Relaxed structures: amorphous SiO2/HfO2 with an oxide layer of 50% In and 50% Mg

Each slab has the added oxide between SiO2 below and HfO2 above. Learned potentials melted, quenched and relaxed it. DFT then relaxed only its middle, for up to 12 steps.

A slab (Hf24In4Mg4O106Si24), relaxed in r2SCAN:
162
Lattice="10.5 0 0 0 10.5 0 0 0 29" pbc="T T F"
O 5.676 0.878 5.45
O 5.989 3.707 5.582
O 4.788 8.552 5.665
O 7.83 5.786 5.857
O 5.156 6.067 6.212
Si 5.959 2.256 6.332
O -0.001 6.681 6.304
O 2.629 6.923 6.344
Si 5.198 10.013 6.269
Si 6.423 5.077 6.358
Si 4.192 7.309 6.572
O 2.158 2.069 6.726
O 1.403 4.589 6.721
Si 8.938 6.659 6.712
O 8.448 8.192 6.705
O 8.978 0.225 6.94
O 3.774 10.405 6.938
O 7.445 2.252 6.955
Si 1.363 6.176 7.044
O 10.113 2.678 7.248
O 6.44 9.789 7.29
O 4.737 2.256 7.432
Si 1.163 3.161 7.408
Si 3.377 1.341 7.522
Si 8.029 9.513 7.498
Si 8.837 1.728 7.552
O 6.666 4.734 7.952
O 8.926 6.031 8.222
O 4.245 7.67 8.169
O 1.363 6.406 8.672
O 6.693 7.176 8.793
Si 7.486 5.762 8.906
O 2.813 1.052 9.019
O 1.645 3.34 8.963
O 8.263 9.516 9.108
O 8.643 1.626 9.16
Si 5.213 7.354 9.41
O 0.329 10.441 9.672
Si 9.171 0.203 9.757
Si 1.804 0.631 10.164
O 4.789 6.031 10.193
Si 1.001 6.512 10.237
O 5.063 8.69 10.344
O 7.495 5.103 10.398
O 10.358 7.554 10.481
Mg 1.903 3.554 10.797
O 2.631 9.906 10.918
O 4.989 0.771 11.047
O 0.485 5.101 11.004
O 2.413 6.821 11.047
Si 4.287 9.79 11.234
O 1.363 1.696 11.272
Si 3.722 5.894 11.429
Mg 0.171 9.119 11.369
O 9.084 10.47 11.373
O 6.774 2.7 11.566
Si 7.372 4.208 11.744
O 3.373 4.389 11.679
Si 5.84 1.513 12.224
O 8.859 4.24 12.392
Si 10.361 4.869 12.525
O 4.526 6.645 12.678
O 6.886 0.38 12.806
O 4.393 9.444 12.797
O 6.398 4.774 12.934
Si 8.42 10.475 12.879
Mg 0.57 1.895 13.057
O 0.831 8.838 13.135
O 0.782 3.79 13.226
O 10.276 6.303 13.381
O 8.58 8.97 13.413
O 5.004 1.851 13.555
O 9.325 1.041 13.694
Si 5.547 5.94 13.701
In 2.694 9.5 13.834
O 1.791 0.841 14.096
Si 0.569 7.548 14.07
O 2.123 7.221 14.43
O 6.656 6.851 14.466
Mg 5.426 3.292 14.828
O 4.625 5.099 14.767
Hf 8.099 8.041 15.11
O 10.234 8.032 15.387
Hf 5.415 0.492 15.497
O 6.85 1.959 15.454
O 3.762 9.757 15.602
In 8.791 1.538 15.683
In 2.87 5.909 15.706
O 6.986 9.542 15.684
In 2.064 1.65 15.872
O 10.499 2.598 16.007
O 4.166 2.242 16.102
O 1.254 5.349 17.048
O 9.234 0.041 17.13
O 8.534 7.931 17.213
O 1.766 0.087 17.324
O 6.045 3.921 17.336
O 1.963 7.941 17.306
O 5.377 0.006 17.439
O 8.694 4.983 17.411
O 3.89 5.603 17.386
O 5.22 7.93 17.499
Hf 0.159 8.965 17.501
O 2.095 2.944 17.558
Hf 0.131 3.748 17.688
Hf 3.59 9.191 17.683
Hf 6.863 9.078 17.838
Hf 4.088 3.474 17.896
O 8.302 2.578 18.028
Si 7.493 3.981 18.004
Hf 1.854 6.341 18.833
O 0.037 7.461 18.87
Hf 9.076 0.921 19.026
Hf 8.774 6.434 18.967
Hf 5.055 6.461 18.978
Hf 2.091 1.249 19.09
O 0.198 2.201 19.06
O 7.001 7.379 19.164
O 3.799 2.206 19.284
O 3.481 7.543 19.304
O 0.082 10.053 19.326
O 7.261 4.776 19.412
O 0.14 4.981 19.386
O 3.309 10.116 19.389
O 7.456 10.181 19.36
O 3.633 4.874 19.494
O 1.878 0.827 21.08
O 5.377 0.83 21.08
O 8.87 0.831 21.081
O 1.879 6.077 21.079
O 5.376 6.08 21.079
O 8.87 6.08 21.079
O 1.882 3.551 21.271
O 5.382 3.553 21.276
O 8.882 3.555 21.277
O 1.883 8.801 21.272
O 5.383 8.804 21.277
O 8.881 8.805 21.277
Hf 0.132 4.667 21.563
Hf 3.632 4.668 21.563
Hf 7.131 4.67 21.566
Hf 0.133 9.917 21.564
Hf 3.633 9.918 21.565
Hf 7.131 9.921 21.568
Hf 1.882 2.082 22.663
Hf 5.382 2.083 22.666
Hf 8.881 2.084 22.666
Hf 1.882 7.331 22.662
Hf 5.382 7.331 22.665
Hf 8.881 7.334 22.665
O 0.129 0.788 23.033
O 3.632 0.788 23.036
O 7.127 0.791 23.041
O 0.129 6.038 23.031
O 3.632 6.037 23.035
O 7.127 6.04 23.038
O 0.134 3.229 23.09
O 3.63 3.23 23.09
O 7.133 3.233 23.092
O 0.134 8.479 23.089
O 3.631 8.479 23.091
O 7.133 8.482 23.092

A slab (Hf24In4Mg4O106Si24), relaxed in r2SCAN:
162
Lattice="10.5 0 0 0 10.5 0 0 0 29" pbc="T T F"
O 1.223 1.496 5.497
O 0.797 4.043 5.49
O 8.543 4.627 5.466
O 10.306 6.548 5.488
O 5.775 4.204 5.727
O 3.434 2.932 5.781
O 0.224 9.252 5.826
Si 10.056 5 5.97
Si 1.808 2.898 6.106
Si 1.114 0.074 6.278
Si 7.151 4.893 6.29
O 6.842 6.506 6.322
O 2.092 7.518 6.318
O 2.669 10.062 6.332
Si 0.482 7.724 6.37
O 4.549 8.046 6.628
Si 4.738 3.371 6.684
Si 3.081 8.616 6.966
Si 5.918 7.465 7.259
O 5.706 2.26 7.454
O 0.391 0.531 7.646
O 10.038 4.964 7.601
O 1.788 3.089 7.743
O 7.397 4.171 7.737
O 6.677 8.809 7.741
O 8.363 1.619 7.832
O 4.088 4.281 7.88
O 0.072 7.45 7.946
Si 7.131 2.637 8.221
Si 9.507 0.617 8.454
O 2.691 8.867 8.531
Si 2.647 4.184 8.616
O 1.87 5.605 8.605
Si 0.286 5.98 8.626
O 5.611 6.534 8.551
O 8.942 9.605 8.559
Si 7.537 9.067 9.086
O 6.806 2.524 9.808
O 6.78 10.34 9.832
O 9.858 1.225 9.89
O 3.072 3.767 10.146
O 10.31 6.119 10.146
Si 5.708 7.029 10.079
O 7.185 7.804 10.093
Si 2.998 8.799 10.111
O 4.483 8.107 10.436
O 1.823 7.802 10.651
Si 6.726 1.167 10.76
O 3.037 10.152 10.936
O 5.33 5.898 11.161
Si 0.548 7.086 11.226
O 9.209 3.329 11.34
Si 9.497 1.687 11.397
In 4.729 3.682 11.367
O 5.332 1.393 11.564
O 7.994 1.108 11.751
O 9.845 7.908 12.03
O 0.066 1.102 12.383
O 6.642 3.929 12.36
Si 8.254 4.054 12.422
In 4.4 10.18 12.461
O 0.822 6.17 12.59
Mg 4.471 7.061 12.585
O 8.609 5.642 12.666
Si 9.77 6.646 13.104
O 5.739 8.656 13.147
O 2.937 8.051 13.281
O 4.096 3.961 13.463
In 1.562 1.361 13.677
O 1.565 3.378 13.75
O 8.662 3.382 13.819
O 3.418 0.458 14.069
Mg 5.819 4.582 14.091
O 5.31 6.427 14.251
Si 2.796 4.034 14.501
Hf 1.808 7.319 14.609
Si 6.095 7.821 14.559
O 10.149 6.921 14.658
O 2.529 5.601 14.914
O 7.596 7.272 14.93
Si 8.266 3.202 15.343
O 0.791 0.891 15.472
O 8.569 1.657 15.645
O 6.708 3.696 15.616
Mg 3.885 9.837 15.582
O 5.504 8.733 15.778
O 3.04 3.374 15.999
O 2.445 8.515 16.116
Si 9.874 0.803 16.172
O 9.211 4.254 16.184
Hf 8.8 6.425 16.299
O 9.44 9.755 16.289
O 10.373 7.062 17.437
O 10.067 1.635 17.637
O 7.784 7.672 17.59
Mg 6.114 8.945 17.641
In 5.998 3.985 17.668
O 4.247 5.234 17.748
O 4.079 10.166 17.728
Hf 2.718 3.788 17.921
O 7.794 5.253 17.875
O 0.743 4.53 18.073
Hf 2.405 9.039 18.051
Hf 9.263 9.02 18.149
O 7.571 10.167 18.107
O 0.677 9.847 18.204
O 7.472 2.685 18.329
Hf 9.332 3.636 18.322
O 4.537 2.696 18.432
O 2.189 2.116 18.945
O 2.417 7.373 19.064
O 5.706 7.625 19.151
Hf 4.075 1 19.348
Hf 0.545 6.218 19.291
Hf 0.566 1.036 19.421
Hf 7.549 6.553 19.425
Hf 7.748 1.07 19.457
Hf 4.229 6.268 19.463
O 9.378 7.539 19.692
O 5.871 0.299 19.913
O 9.543 2.352 19.88
O 2.519 4.987 19.858
O 9.388 5.029 19.865
O 5.95 5.116 19.892
O 2.475 10.253 19.898
O 9.368 10.274 19.902
O 0.65 0.991 21.544
O 4.157 0.988 21.539
O 7.662 0.988 21.539
O 4.166 6.243 21.545
O 7.66 6.241 21.548
O 0.66 6.244 21.553
O 0.657 3.717 21.742
O 4.16 3.715 21.73
O 7.66 3.713 21.739
O 0.655 8.963 21.745
O 4.156 8.963 21.738
O 7.66 8.96 21.741
Hf 2.411 4.833 22.029
Hf 5.91 4.832 22.027
Hf 9.408 4.833 22.035
Hf 2.406 10.08 22.028
Hf 5.909 10.076 22.022
Hf 9.406 10.08 22.029
Hf 0.656 2.245 23.129
Hf 4.158 2.245 23.121
Hf 7.657 2.24 23.125
Hf 0.657 7.496 23.138
Hf 4.159 7.494 23.131
Hf 7.658 7.493 23.135
O 5.909 0.949 23.491
O 9.404 0.95 23.502
O 2.406 0.953 23.495
O 2.416 6.201 23.503
O 5.909 6.199 23.504
O 9.407 6.2 23.51
O 2.411 3.393 23.551
O 5.905 3.391 23.552
O 9.406 3.392 23.559
O 2.407 8.645 23.559
O 5.907 8.642 23.555
O 9.406 8.644 23.563

A slab (Hf24In4Mg4O106Si24), relaxed in r2SCAN:
162
Lattice="10.5 0 0 0 10.5 0 0 0 29" pbc="T T F"
O 4.267 8.167 5.436
O 5.078 5.465 5.49
O 4.216 2.88 5.564
O 3.462 0.288 5.679
O 9.48 2.924 5.876
O 6.843 3.628 5.928
O 1.594 2.156 5.958
Si 5.203 6.975 6.115
O 1.657 8.867 6.075
Si 3.172 1.799 6.235
Si 5.261 3.991 6.189
O 6.788 7.422 6.218
Si 3.259 9.254 6.186
O 10.28 0.239 6.311
O 8.656 5.58 6.399
O 9.494 8.159 6.447
Si 0.085 1.847 6.507
Si 8.335 3.964 6.503
Si 0.212 9.227 6.798
Si 8.275 7.118 6.879
O 4.516 6.729 7.555
O 3.427 1.845 7.846
O 4.916 3.97 7.802
O 3.715 9.208 7.757
O 0.013 2.103 8.109
O 8.313 3.641 8.084
O 0.502 9.185 8.417
O 8.092 7.309 8.499
Si 3.869 7.798 8.555
Si 4.4 2.756 8.775
Si 9.313 2.744 8.977
O 2.362 7.375 8.982
O 5.733 1.923 9.17
Si 0.983 8.041 9.446
O 8.316 1.56 9.566
O 10.367 6.882 9.582
Si 8.809 7.179 9.937
O 4.716 7.9 9.943
O 3.457 3.26 10.026
O 10.198 3.414 10.128
Si 6.937 2.092 10.271
O 8.199 5.938 10.717
In 1.276 2.324 10.771
O 7.426 3.578 10.763
O 4.199 5.548 10.883
O 8.647 8.453 10.926
O 1.135 8.727 10.875
Si 4.454 7.08 11.327
O 2.546 0.829 11.358
Si 3.479 4.217 11.414
O 6.301 1.457 11.581
O 1.806 4.489 11.551
Si 8.18 4.661 11.674
O 3.184 7.622 12.131
Si 1.672 8.149 12.281
O 9.679 4.521 12.381
O 5.681 7.108 12.358
Si 8.38 8.842 12.49
Si 0.71 5.153 12.638
O 0.809 6.776 12.645
O 7.238 9.945 12.589
O 0.694 1.683 12.715
O 4.034 3.531 12.692
Si 1.961 0.572 12.873
Si 7.068 1.035 12.961
O 7.214 4.986 12.954
O 8.471 1.836 13.071
O 1.722 9.47 13.197
O 9.697 9.321 13.288
Si 6.706 6.472 13.422
O 7.968 7.513 13.366
O 0.951 4.423 14.042
Mg 4.325 2.236 14.099
O 2.783 1.02 14.175
O 6.111 1.362 14.228
Hf 10.021 2.604 14.189
O 10.385 0.767 14.934
Si 9.604 9.856 14.854
O 6.397 6.354 14.991
O 8.006 9.874 15.198
O 8.47 2.805 15.553
Mg 7.951 7.834 15.648
O 3.701 2.903 15.842
In 2.19 4.452 15.83
In 7.463 4.616 15.813
Mg 7.22 1.044 15.915
O 3.443 6.042 15.911
O 8.951 6.093 15.884
Mg 1.825 1.181 15.96
O 0.739 2.905 15.987
O 10.166 8.897 16.013
O 6.085 3.939 17.195
O 5.768 0.856 17.373
O 0.558 0.662 17.522
O 5.579 8.067 17.495
O 8.43 0.822 17.615
O 3.164 0.875 17.57
In 9.768 2.539 17.56
Hf 4.188 6.465 17.636
O 8.256 7.989 17.627
Hf 4.501 2.642 17.702
O 3.084 8.227 17.662
O 8.608 4.331 17.821
O 0.845 5.161 17.786
Hf 9.569 6.172 17.769
O 3.517 4.439 17.965
Hf 9.782 9.593 18.024
Hf 4.523 9.757 18.013
O 0.228 7.715 18.37
O 5.89 6.046 19.001
O 0.712 2.747 19.107
Hf 6.962 7.861 19.142
Hf 7.123 0.95 19.195
Hf 1.788 0.986 19.166
Hf 1.99 4.33 19.224
Hf 7.057 4.286 19.152
O 5.862 2.622 19.338
Hf 1.898 8.153 19.273
O 5.903 9.704 19.44
O 3.189 2.594 19.616
O 8.438 6.213 19.602
O 2.928 6.316 19.562
O 8.427 9.668 19.642
O 0.676 9.802 19.562
O 8.371 2.601 19.69
O 3.235 9.784 19.666
O 1.999 0.945 21.31
O 7.249 0.942 21.31
O 1.999 4.443 21.311
O 7.247 4.444 21.312
O 1.999 7.944 21.309
O 7.25 7.94 21.309
O 4.527 0.944 21.511
O 9.779 0.941 21.51
O 4.527 4.447 21.51
O 9.777 4.438 21.511
O 4.528 7.944 21.508
O 9.778 7.941 21.507
Hf 3.417 2.695 21.794
Hf 8.666 2.689 21.796
Hf 3.416 6.196 21.795
Hf 8.667 6.19 21.794
Hf 3.417 9.693 21.795
Hf 8.668 9.692 21.794
Hf 0.755 0.939 22.897
Hf 6.002 0.942 22.897
Hf 0.753 4.439 22.897
Hf 6.002 4.444 22.898
Hf 0.752 7.94 22.896
Hf 6.005 7.942 22.896
O 2.05 2.691 23.268
O 4.857 2.696 23.323
O 7.297 2.691 23.266
O 10.109 2.689 23.322
O 2.051 6.194 23.268
O 4.859 6.196 23.322
O 7.301 6.195 23.269
O 10.11 6.19 23.319
O 2.05 9.691 23.268
O 4.859 9.692 23.321
O 7.299 9.695 23.266
O 10.109 9.69 23.321

A slab (Hf24In4Mg4O106Si24), relaxed in r2SCAN:
162
Lattice="10.5 0 0 0 10.5 0 0 0 28" pbc="T T F"
O 6.141 0.869 5.093
O 4.824 8.987 5.213
O 6.362 3.542 5.319
O 5.346 5.989 5.271
O 8.602 1.873 5.379
O 3.577 0.885 5.713
Si 7.016 2.098 5.719
Si 4.957 0.007 5.821
O 10.083 3.88 5.842
O 0.947 1.643 5.853
O 1.465 5.712 5.947
O 9.335 6.486 5.903
Si 5.143 7.518 5.881
Si 9.977 2.309 6.188
Si 5.979 4.816 6.249
Si 10.425 5.354 6.399
O 6.708 7.78 6.361
Si 2.174 0.802 6.533
O 1.809 9.721 6.505
O 3.753 7.246 6.744
Si 7.979 6.825 6.779
O 7.331 5.355 6.968
Si 2.366 6.455 7.098
O 6.782 2.084 7.332
O 5.356 10.391 7.418
O 5.014 4.557 7.529
O 1.222 7.476 7.643
O 9.706 1.882 7.735
Si 1.21 9.049 7.853
O 10.347 5.186 8.014
O 2.41 1.189 8.13
O 8.545 7.534 8.099
O 10.334 9.829 8.128
Si 6.513 0.741 8.189
O 2.702 5.34 8.225
O 7.905 10.429 8.208
Si 9.359 0.531 8.569
Si 4.13 4.897 8.846
O 2.01 9.437 9.235
Si 2.231 0.519 9.576
Si 10.19 4.917 9.574
O 4.564 6.415 9.583
O 6.008 0.941 9.687
Si 8.39 7.321 9.7
O 9.802 3.404 9.93
O 4.444 3.817 10.02
O 9.191 0.92 10.123
O 9.027 5.895 10.122
O 6.867 7.261 10.163
O 1.082 5.195 10.329
O 1.152 1.429 10.356
O 3.519 0.644 10.469
O 9.062 8.519 10.539
Si 5.339 7.414 10.595
Si 5.016 0.184 10.733
Si 10.199 2.043 10.695
O 5.032 9.041 10.663
In 5.524 3.235 11.756
Si 1.449 5.459 11.863
O 2.956 5.987 11.876
Si 8.863 9.1 12.046
O 5.351 1.081 12.06
O 5.293 6.921 12.217
O 9.994 2.295 12.254
O 0.432 6.568 12.401
O 7.358 9.561 12.415
O 10.172 9.946 12.381
O 1.307 4.162 12.803
Si 4.117 5.979 12.995
O 7.121 3.47 13.176
O 4.582 4.439 13.241
O 8.862 7.787 13.151
Si 0.449 2.947 13.433
Mg 6.153 0.163 13.515
Si 10.281 7.139 13.748
O 2.807 9.651 13.751
O 1.464 1.797 13.871
Hf 0.921 10.373 13.904
In 6.853 7.789 14.025
O 3.607 6.742 14.312
Mg 8.26 4.805 14.387
O 0.727 8.248 14.363
O 9.808 3.421 14.483
In 8.236 2.063 14.654
O 6.217 1.578 14.844
Mg 5.676 3.625 14.811
O 6.623 5.932 14.755
O 9.77 6.034 14.775
O 9.663 0.491 14.906
O 6.524 9.49 15.047
Hf 2.781 8.372 15.226
O 1.434 9.995 16.022
O 7.506 3.863 16.088
O 4.195 9.501 16.403
O 4.687 4.331 16.502
Hf 6.145 0.34 16.606
O 1.721 7.201 16.61
O 1.345 4.599 16.735
O 8.108 1.276 16.781
O 4.513 1.558 16.794
O 8.151 6.775 16.818
O 4.725 6.918 16.762
Hf 10.083 0.514 16.898
O 1.224 1.773 16.911
Hf 6.412 5.662 16.94
In 10.183 5.879 16.863
Hf 3.059 5.604 17.129
Hf 2.846 0.445 17.224
O 9.726 9.328 17.781
O 6.496 9.339 17.941
O 9.702 4.117 18.033
Hf 8.062 2.916 18.155
Hf 4.703 3.008 18.275
Hf 1.1 3.205 18.274
Hf 8.201 8.106 18.307
Hf 4.611 8.278 18.261
O 6.456 4.208 18.423
Mg 1.24 8.144 18.405
O 3.004 4.176 18.544
O 2.857 9.442 18.511
O 6.342 1.629 18.627
O 9.875 1.671 18.679
O 6.391 6.907 18.718
O 9.986 6.942 18.715
O 2.946 1.717 18.794
O 3.082 6.839 18.754
O 1.178 2.823 20.378
O 4.672 2.825 20.376
O 8.18 2.822 20.375
O 1.177 8.072 20.373
O 4.672 8.075 20.373
O 8.18 8.073 20.37
O 1.181 0.296 20.568
O 4.68 0.3 20.567
O 8.181 0.298 20.569
O 1.183 5.545 20.569
O 4.679 5.548 20.568
O 8.182 5.546 20.562
Hf 2.93 1.417 20.86
Hf 6.431 1.415 20.859
Hf 9.932 1.414 20.86
Hf 2.93 6.666 20.859
Hf 6.432 6.664 20.854
Hf 9.932 6.663 20.856
Hf 1.181 4.079 21.962
Hf 4.68 4.082 21.959
Hf 8.182 4.081 21.956
Hf 1.18 9.328 21.958
Hf 4.679 9.331 21.957
Hf 8.181 9.327 21.956
O 2.929 2.789 22.332
O 6.429 2.79 22.327
O 9.931 2.787 22.331
O 2.928 8.039 22.328
O 6.43 8.038 22.322
O 9.93 8.036 22.325
O 2.933 5.232 22.389
O 6.433 5.23 22.383
O 9.929 5.23 22.385
O 2.931 10.481 22.387
O 6.43 10.479 22.386
O 9.931 10.477 22.387

A slab (Hf24In4Mg4O106Si24), relaxed in r2SCAN:
162
Lattice="10.5 0 0 0 10.5 0 0 0 28" pbc="T T F"
O 1.266 4.502 5.019
O 0.423 7.21 5.128
O 9.204 5.132 5.196
O 2.024 1.841 5.345
O 6.231 4.824 5.384
O 1.295 9.807 5.413
O 7.524 7.031 5.453
O 6.347 9.361 5.534
Si 0.225 5.643 5.584
O 9.134 9.117 5.568
O 3.734 3.728 5.728
Si 2.143 3.384 5.848
Si 7.704 5.474 5.791
Si 0.193 8.676 5.853
O 3.873 10.435 5.936
Si 7.675 8.526 6.015
Si 2.305 0.413 6.078
Si 4.957 4.532 6.413
Si 5.14 9.681 6.61
O 4.251 5.845 7.051
O 0.579 5.734 7.178
O 7.866 5.01 7.339
O 4.654 8.32 7.349
O 1.551 3.405 7.39
O 0.396 8.59 7.444
O 5.615 3.677 7.63
O 7.579 8.41 7.64
O 2.048 0.667 7.662
O 5.914 10.472 7.811
O 7.849 2.363 8.079
Si 4.088 7.032 8.139
Si 7.139 3.821 8.159
Si 1.022 4.642 8.302
O 2.556 7.418 8.489
Si 7.001 9.549 8.634
Si 1.189 8.236 8.793
O 10.214 4.017 9.042
O 8.23 10.487 9.123
Si 2.016 0.614 9.275
O 2.119 4.914 9.435
O 4.983 6.602 9.376
Si 7.944 1.534 9.49
O 1.521 9.614 9.584
O 0.97 1.729 9.751
O 6.928 4.218 9.765
O 6.238 8.852 9.843
O 0.535 7.383 10
O 3.395 0.751 10.15
Si 10.456 2.904 10.212
O 6.483 1.471 10.287
O 9.046 2.179 10.459
Mg 4.535 2.337 10.547
Si 5.736 7.484 10.519
Si 2.106 4.519 11.044
O 7.014 6.632 10.967
O 3.38 3.614 11.328
Si 6.937 5.01 11.253
O 0.713 3.714 11.394
Si 0.997 7.327 11.59
O 4.568 7.712 11.62
O 2.038 6.006 11.746
In 3.608 9.707 11.813
Si 6.386 0.826 11.853
O 5.612 9.984 12.028
O 8.251 4.617 12.061
O 5.607 4.858 12.191
O 1.922 8.512 12.25
O 7.878 0.631 12.357
O 10.169 7.252 12.408
O 5.411 1.923 12.513
In 4.059 6.326 13.075
Mg 4.564 3.46 13.272
In 9.001 5.967 13.371
O 9.147 2.32 13.756
O 3.448 10.304 13.784
Si 8.398 0.902 13.868
O 3.279 4.718 13.895
O 9.307 10.084 14.202
O 10.268 4.749 14.374
Mg 5.083 0.754 14.524
O 8.215 7.494 14.596
In 2.269 8.863 14.553
Si 9.851 3.289 14.839
O 3.841 7.462 14.79
O 7.173 1.111 14.898
O 4.033 2.329 15.009
Mg 2.378 3.482 14.954
O 0.345 8.076 15.047
Si 9.31 8.655 14.953
O 0.712 2.463 15.158
O 8.982 3.385 16.243
O 8.933 8.841 16.538
O 5.828 8.488 16.704
O 2.349 8.556 16.666
O 5.604 0.662 16.761
O 5.838 3.207 16.801
O 2.271 6.02 16.801
O 5.846 5.98 16.761
O 2.303 0.749 16.866
O 9.361 0.943 16.935
O 2.359 3.299 16.893
O 9.33 6.208 16.892
Hf 4.13 7.273 16.907
Hf 7.438 1.951 16.953
Hf 4.079 2.098 17.092
Hf 0.652 7.216 17.064
Hf 7.472 7.303 17.082
Hf 0.67 1.952 17.164
Hf 5.832 4.607 18.293
Hf 9.253 4.692 18.286
Hf 5.747 9.834 18.299
Hf 2.33 9.865 18.325
Hf 9.242 9.958 18.322
O 0.404 3.518 18.404
O 7.662 3.464 18.445
Hf 2.355 4.694 18.351
O 0.456 8.741 18.35
O 4.035 8.683 18.47
O 4.101 3.509 18.614
O 7.555 8.699 18.577
O 7.458 0.751 18.676
O 4.058 6.018 18.689
O 7.524 6.014 18.745
O 0.573 0.706 18.827
O 4.031 0.729 18.794
O 0.592 6.019 18.78
O 2.293 4.862 20.434
O 5.796 4.854 20.437
O 9.293 4.857 20.434
O 2.288 10.108 20.434
O 5.794 10.105 20.439
O 9.284 10.108 20.437
O 2.293 2.132 20.635
O 5.793 2.129 20.642
O 9.291 2.133 20.638
O 2.291 7.385 20.619
O 5.79 7.378 20.627
O 9.288 7.382 20.624
Hf 0.54 1.018 20.923
Hf 4.041 1.018 20.93
Hf 7.542 1.015 20.93
Hf 0.539 6.267 20.912
Hf 4.039 6.265 20.917
Hf 7.54 6.263 20.917
Hf 2.293 3.604 22.02
Hf 5.795 3.6 22.024
Hf 9.295 3.603 22.022
Hf 2.289 8.848 22.013
Hf 5.791 8.846 22.017
Hf 9.289 8.847 22.016
O 0.542 4.893 22.385
O 4.04 4.891 22.389
O 7.545 4.891 22.392
O 0.541 7.697 22.439
O 4.037 7.696 22.443
O 7.54 7.694 22.444
O 0.536 10.137 22.388
O 4.036 10.136 22.392
O 7.538 10.135 22.397
O 7.544 2.45 22.458
O 0.544 2.452 22.451
O 4.042 2.452 22.456

A slab (Hf24In4Mg4O106Si24), relaxed in r2SCAN:
162
Lattice="10.5 0 0 0 10.5 0 0 0 29" pbc="T T F"
O 4.432 2.27 5.485
O 1.666 3.479 5.602
O 6.175 0.134 5.77
O 9.395 3.806 5.829
O 7.003 2.709 5.903
Si 5.783 1.675 6.212
Si 3.135 2.977 6.218
O 8.606 9.774 6.154
O 7.207 5.324 6.445
O 6.801 7.912 6.427
O 0.163 8.031 6.477
Si 0.353 3.848 6.553
Si 7.929 3.869 6.556
Si 7.053 9.508 6.597
O 0.58 0.2 6.71
O 3.737 4.37 6.783
O 2.503 6.864 6.93
Si 10.016 9.482 6.894
O 2.725 1.775 7.223
O 0.433 5.36 7.17
Si 6.63 6.561 7.332
Si 0.928 6.899 7.383
Si 3.577 5.791 7.529
O 5.041 6.431 7.621
Si 1.262 1.297 7.713
O 0.365 2.667 7.7
O 5.627 1.62 7.847
O 8.175 3.65 8.142
O 6.676 9.743 8.169
O 9.646 9.429 8.462
O 7.392 6.573 8.777
Si 6.426 0.661 8.904
O 0.65 7.372 8.938
O 2.892 5.455 8.96
O 1.536 0.612 9.142
O 7.923 1.244 9.167
Si 8.307 2.808 9.474
Si 10.155 8.458 9.644
O 3.386 7.705 10.109
O 9.757 2.981 10.223
Si 7.588 7.016 10.315
O 5.689 0.506 10.387
Si 2.846 6.135 10.427
O 8.801 8.108 10.408
O 7.172 3.334 10.503
Si 1.367 0.115 10.658
O 6.173 7.758 10.745
O 0.567 9.214 10.761
Si 4.65 7.464 11.136
O 1.573 5.816 11.29
O 4.264 5.879 11.341
O 8.061 5.88 11.273
O 2.834 10.398 11.283
O 0.53 1.15 11.578
Si 10.1 2.445 11.714
Si 5.875 0.613 12.005
Si 7.276 3.111 12.088
O 8.646 2.259 12.414
O 4.248 8.379 12.424
O 6.046 2.138 12.508
O 7.146 10.241 12.466
Si 3.414 9.733 12.635
O 0.404 3.38 12.828
O 7.098 4.375 13.024
O 4.63 0.266 13.081
Mg 1.141 5.354 13.067
Mg 8.037 6.18 13.125
O 7.277 7.902 13.739
O 2.22 9.684 13.728
Si 7.676 9.448 13.777
O 9.976 6.375 13.957
O 2.193 6.778 14.017
In 0.522 8.246 13.982
O 9.261 9.654 14.077
Si 0.374 3.026 14.495
In 6.039 4.266 14.733
O 4.101 4.977 14.711
O 0.431 1.456 14.888
O 1.635 3.929 14.968
Si 3.432 6.472 14.993
O 9.542 3.687 15.077
O 6.851 9.991 15.146
O 7.333 5.77 15.151
O 4.526 7.625 15.239
In 2.128 0.325 15.597
Hf 5.303 0.834 15.61
O 3.627 2.028 15.55
O 6.486 2.525 15.633
Mg 9.659 0.147 15.831
Hf 9.278 5.525 15.833
In 6.635 7.645 15.839
O 0.68 9.066 15.863
O 3.925 9.889 16.32
Hf 3.21 3.856 16.357
O 2.898 6.222 16.56
O 8.627 7.396 16.673
O 0.304 6.035 17.117
O 8.287 4.54 17.325
O 5.032 4.227 17.416
Hf 3.644 8.083 17.397
O 1.5 1.026 17.459
O 5.673 1.169 17.487
Hf 10.385 8.079 17.525
O 8.745 1.867 17.619
O 5.456 7.214 17.624
O 9.471 9.811 17.68
Hf 6.97 2.888 17.762
O 2.01 3.838 17.917
Mg 0.285 2.569 18.19
O 1.725 8.623 18.239
Hf 1.405 5.489 18.903
Hf 5.397 5.666 18.977
O 3.915 9.312 18.993
O 7.064 9.621 19.047
Hf 2.035 0.075 19.108
Hf 8.615 0.406 19.085
Hf 8.631 5.407 19.141
Hf 5.401 0.111 19.183
O 6.889 4.22 19.309
O 10.353 4.246 19.278
O 3.414 6.349 19.304
O 10.315 6.907 19.448
O 0.088 1.162 19.606
O 3.519 1.323 19.577
O 6.972 1.654 19.565
O 7.078 6.695 19.59
O 1.738 0.277 21.204
O 5.239 0.281 21.204
O 8.746 0.277 21.204
O 1.737 5.527 21.205
O 5.236 5.53 21.203
O 8.745 5.528 21.204
O 1.737 2.805 21.4
O 5.234 2.808 21.397
O 8.735 2.805 21.402
O 1.734 8.055 21.403
O 5.234 8.057 21.4
O 8.731 8.054 21.402
Hf 3.485 1.694 21.687
Hf 6.984 1.696 21.688
Hf 10.486 1.692 21.687
Hf 3.483 6.945 21.689
Hf 6.982 6.944 21.69
Hf 10.483 6.942 21.69
Hf 1.737 4.279 22.789
Hf 5.235 4.28 22.787
Hf 8.738 4.279 22.788
Hf 1.735 9.53 22.789
Hf 5.235 9.53 22.789
Hf 8.735 9.528 22.789
O 3.484 0.325 23.16
O 6.987 0.324 23.159
O 10.487 0.322 23.162
O 3.487 3.133 23.213
O 6.983 3.134 23.213
O 10.486 3.133 23.211
O 3.485 5.575 23.162
O 6.986 5.573 23.159
O 10.487 5.573 23.164
O 3.485 8.384 23.215
O 6.981 8.383 23.217
O 10.482 8.382 23.214
